Relaxed structures: Au3Zn with Fe on 7 of 24 Au sites

The cell and atoms relaxed within their starting symmetry. The learned potential PET-MAD chose the sites of any additives.

The crystal (Au17Fe7Zn8), relaxed in r2SCAN:
{"group": "C2", "cell": {"a": 7.968, "b": 31.036, "c": 5.636, "beta": 134.82}, "sites": [["Au", "2a", 0, 0.4445, 0], ["Au", "2a", 0, 0.9445, 0], ["Au", "2b", 0, 0.3069, 0.5], ["Au", "2b", 0, 0.6772, 0.5], ["Au", "2b", 0, 0.8056, 0.5], ["Au", "4c", 0.1914, 0.2411, 0.9913], ["Au", "4c", 0.2013, 0.741, 0.3923], ["Au", "4c", 0.2493, 0.876, 0.9995], ["Au", "4c", 0.2496, 0.5117, 0.9992], ["Au", "4c", 0.2496, 0.5113, 0.5], ["Au", "4c", 0.2496, 0.3764, 0.4991], ["Fe", "2a", 0, 0.074, 0], ["Fe", "2a", 0, 0.574, 0], ["Fe", "2b", 0, 0.1721, 0.5], ["Fe", "4c", 0.2442, 0.1218, 0.9902], ["Fe", "4c", 0.2458, 0.1219, 0.5019], ["Zn", "2a", 0, 0.1735, 0], ["Zn", "2a", 0, 0.3138, 0], ["Zn", "2a", 0, 0.6736, 0], ["Zn", "2a", 0, 0.8137, 0], ["Zn", "2b", 0, 0.0696, 0.5], ["Zn", "2b", 0, 0.4419, 0.5], ["Zn", "2b", 0, 0.5709, 0.5], ["Zn", "2b", 0, 0.9416, 0.5]]}
